Relaxed structures from a DFT study of Y on Zr's site in a stack of monoclinic ZrO2(010) between TiN(001) electrodes with 5.5 more O per nm²

They can include metastable forms and reference structures, such as a clean host or a free molecule. Learned potentials proposed many of the starting structures, and made any amorphous part.

A periodic cell (N60O124Ti60YZr55), relaxed in r2SCAN:
300
Lattice="10.6607 0 0 3.6445 10.1684 0 0.5174 -0.2549 30.6042" pbc="T T T"
Ti 5.827 7.699 0.009
N 4.835 1.311 0.148
N 11.242 2.258 0.116
N 11.953 6.399 0.139
Ti 9.866 6.657 0.056
N 6.115 9.851 0.108
N 8.931 0.416 0.194
N 7.207 3.036 0.156
N 3.048 3.887 0.193
N 9.563 4.696 0.248
N 5.405 5.624 0.19
N 7.84 7.238 0.23
N 3.675 8.134 0.192
N 10.221 8.942 0.224
Ti 11.319 2.152 2.132
N 0.359 0.081 2.219
Ti 8.969 0.497 2.192
N 6.875 0.919 2.191
Ti 4.793 1.346 2.177
N 2.729 1.761 2.202
N 9.256 2.588 2.193
Ti 7.201 3.018 2.213
N 5.112 3.464 2.169
Ti 3.033 3.832 2.22
N 11.65 4.289 2.171
N 7.494 5.141 2.221
N 3.361 6.019 2.185
Ti 11.968 6.411 2.244
N 9.895 6.819 2.213
N 5.755 7.721 2.193
Ti 3.68 8.188 2.209
N 12.273 8.536 2.192
N 8.14 9.386 2.165
Ti 6.05 9.883 2.165
Ti 9.577 4.668 2.252
Ti 5.414 5.58 2.257
Ti 7.828 7.249 2.27
Ti 10.22 8.977 2.259
N 8.943 0.495 4.341
Ti 6.874 0.914 4.335
N 4.799 1.336 4.314
Ti 2.732 1.744 4.333
N 11.334 2.178 4.317
Ti 9.273 2.59 4.332
N 7.194 3.029 4.319
Ti 5.11 3.451 4.319
N 3.051 3.874 4.33
Ti 11.663 4.269 4.302
N 9.581 4.707 4.344
Ti 7.498 5.141 4.341
N 5.432 5.585 4.339
Ti 3.364 6.01 4.305
N 11.958 6.414 4.326
Ti 9.886 6.829 4.34
Ti 5.741 7.718 4.305
N 3.677 8.131 4.344
Ti 12.271 8.556 4.348
N 10.197 8.959 4.341
Ti 8.126 9.393 4.287
N 6.059 9.819 4.327
Ti 0.349 0.086 4.363
N 7.813 7.267 4.358
Ti 4.789 1.303 6.447
N 2.741 1.752 6.444
Ti 7.223 3.017 6.415
N 5.137 3.459 6.432
Ti 9.595 4.669 6.434
Ti 5.424 5.618 6.432
Ti 11.974 6.397 6.41
Ti 7.782 7.301 6.449
Ti 10.156 8.98 6.428
N 8.113 9.384 6.446
N 0.327 0.079 6.492
Ti 8.931 0.534 6.452
N 6.871 0.913 6.473
Ti 11.335 2.196 6.495
N 9.273 2.597 6.462
Ti 3.045 3.879 6.459
N 11.658 4.295 6.486
N 7.515 5.146 6.453
N 3.362 6.01 6.495
N 9.877 6.826 6.478
N 5.734 7.704 6.487
Ti 3.696 8.116 6.463
N 12.258 8.561 6.476
Ti 6.068 9.797 6.532
N 4.859 1.429 8.393
N 3.126 3.844 8.431
N 5.476 5.539 8.418
N 11.93 6.497 8.386
N 11.355 2.159 8.467
N 7.236 3.016 8.493
N 9.575 4.675 8.463
N 7.816 7.249 8.527
N 3.638 8.144 8.536
N 10.155 8.938 8.47
N 5.918 9.835 8.465
N 8.905 0.544 8.584
Ti 5.169 3.463 8.607
Ti 6.874 0.962 8.707
Ti 7.484 5.138 8.724
Ti 9.934 6.721 8.662
Ti 12.204 8.533 8.68
Ti 0.294 0.148 8.755
Ti 3.283 6.032 8.857
Ti 2.89 1.609 9.028
Ti 11.758 4.253 8.982
Ti 5.62 7.613 9.008
Ti 9.305 2.691 9.072
Ti 8.247 9.135 9.095
O 2.101 5.263 10.246
O 3.767 0.406 10.263
O 4.409 6.469 10.429
O 5.212 3.354 10.488
O 10.671 3.577 10.495
O 7.491 5.077 10.536
O 10.15 6.258 10.509
O 10.72 0.519 10.627
O 6.807 0.811 10.597
O 2.408 2.46 10.62
O 6.251 8.231 10.612
O 12.007 8.592 10.561
O 8.948 8.607 10.764
O 8.558 2.52 10.936
Zr 8.786 0.281 11.513
Y 3.575 4.437 11.561
Zr 9.145 4.648 11.586
Zr 6.424 2.5 11.903
Zr 11.566 2.163 11.998
Zr 10.613 7.597 11.991
Zr 7.833 9.785 11.992
Zr 5.271 7.303 12.172
O 4.893 1.284 12.816
O 3.722 6.177 12.93
O 9.122 6.286 12.851
O 10.058 1.116 12.987
O 12.067 8.886 13.043
O 2.202 0.925 13.099
O 2.255 3.512 13.124
O 10.352 3.647 13.115
O 7.704 3.72 13.104
O 7.489 1.119 13.164
O 5.058 3.662 13.178
O 6.763 8.606 13.226
O 4.174 8.67 13.174
O 9.415 8.826 13.245
O 11.676 6.33 13.297
O 6.417 6.177 13.399
Zr 13.336 7.435 14.091
Zr 3.618 2.294 14.168
Zr 8.944 2.354 14.202
Zr 8.064 7.306 14.25
Zr 6.246 4.56 14.644
Zr 11.607 4.639 14.585
Zr 5.372 9.644 14.615
Zr 10.755 9.716 14.648
O 3.454 0.589 15.315
O 2.571 5.724 15.349
O 8.742 0.661 15.409
O 7.924 5.667 15.425
O 2.162 3.216 15.719
O 4.801 3.207 15.698
O 7.489 3.181 15.738
O 10.173 3.251 15.678
O 3.925 8.311 15.693
O 9.279 8.297 15.73
O 11.927 8.329 15.705
O 6.594 8.298 15.77
O 0.786 0.651 15.99
O 6.086 0.651 16.004
O 10.604 5.719 16.028
O 5.268 5.692 16.06
Zr 3.559 4.621 16.763
Zr 8.932 4.592 16.819
Zr 8.044 9.682 16.789
Zr 13.389 9.696 16.778
Zr 6.196 2.323 17.236
Zr 11.553 2.33 17.216
Zr 5.336 7.401 17.235
Zr 10.682 7.41 17.224
O 4.485 1.234 17.938
O 9.837 1.246 17.941
O 3.618 6.326 17.936
O 8.979 6.318 17.952
O 2.311 3.712 18.273
O 4.977 3.71 18.345
O 7.646 3.704 18.291
O 10.32 3.712 18.337
O 4.124 8.805 18.343
O 6.791 8.791 18.291
O 9.455 8.801 18.347
O 12.122 8.793 18.26
O 1.826 1.232 18.661
O 7.148 1.231 18.673
O 6.289 6.321 18.694
O 11.622 6.326 18.691
Zr 3.538 2.321 19.387
Zr 8.876 2.309 19.39
Zr 8.017 7.399 19.397
Zr 13.348 7.408 19.392
Zr 6.248 4.6 19.838
Zr 11.581 4.607 19.833
Zr 5.397 9.687 19.835
Zr 10.721 9.685 19.834
O 3.475 0.597 20.54
O 8.803 0.596 20.538
O 2.649 5.678 20.535
O 7.977 5.672 20.538
O 2.144 3.212 20.945
O 4.809 3.204 20.883
O 10.132 3.212 20.874
O 3.96 8.289 20.884
O 9.286 8.287 20.885
O 11.951 8.292 20.937
O 7.475 3.212 20.973
O 6.619 8.29 20.951
O 0.788 0.607 21.269
O 6.144 0.589 21.293
O 5.316 5.669 21.312
O 10.635 5.672 21.303
Zr 3.585 4.592 22.002
Zr 8.912 4.59 22.015
Zr 8.051 9.674 22
Zr 13.394 9.685 21.992
Zr 6.199 2.324 22.439
Zr 11.521 2.338 22.428
Zr 10.674 7.401 22.427
Zr 5.353 7.393 22.451
O 4.498 1.216 23.15
O 9.812 1.225 23.189
O 3.627 6.307 23.157
O 8.946 6.32 23.152
O 2.313 3.722 23.496
O 7.664 3.71 23.549
O 10.319 3.719 23.538
O 4.099 8.775 23.527
O 6.773 8.77 23.49
O 9.438 8.781 23.537
O 12.102 8.795 23.47
O 4.989 3.699 23.559
O 1.832 1.229 23.806
O 7.167 1.263 23.882
O 6.273 6.297 23.933
O 11.636 6.312 23.881
Zr 3.528 2.305 24.58
Zr 8.899 2.328 24.641
Zr 7.98 7.365 24.607
Zr 13.313 7.372 24.587
Zr 5.318 9.726 25.015
Zr 10.684 9.714 24.973
Zr 6.281 4.563 25.103
Zr 11.607 4.621 25.077
O 3.338 0.614 25.738
O 7.925 5.72 25.837
O 8.643 0.7 25.884
O 2.623 5.684 25.878
O 4.834 3.13 26.083
O 2.192 3.17 26.138
O 10.219 3.28 26.056
O 3.847 8.302 26.051
O 9.206 8.288 26.091
O 11.892 8.384 26.091
O 6.495 8.341 26.189
O 5.883 0.542 26.337
O 11.246 0.673 26.307
O 7.528 3.24 26.31
O 10.574 5.84 26.407
O 5.202 5.602 26.47
Zr 7.901 9.656 27.202
Zr 13.316 9.673 27.237
Zr 3.611 4.419 27.276
Zr 9.08 4.675 27.271
Zr 5.125 7.336 27.519
Zr 6.218 2.12 27.554
Zr 11.557 2.257 27.629
Zr 10.589 7.642 27.588
O 4.43 1.138 28.374
O 4.207 8.927 28.466
O 10.026 3.312 28.58
O 2.055 3.792 28.63
O 12.261 8.382 28.639
O 2.082 0.815 28.664
O 7.435 0.957 28.688
O 10.209 0.98 28.695
O 5.28 3.513 28.706
O 3.894 5.994 28.665
O 9.144 8.787 28.669
O 7.768 4.833 28.766
O 10.137 6.163 28.816
O 6.575 7.607 28.798
Ti 0.76 -0.112 29.955
Ti 3.359 1.24 30.041
Ti 9.793 2.396 30.251
Ti 7.383 0.761 30.482
Ti 12.292 4.012 30.516
Ti 7.956 4.887 30.523
Ti 12.675 8.301 30.544
Ti 5.519 3.337 30.579
Ti 3.883 5.894 30.564
Ti 8.804 9.014 30.578
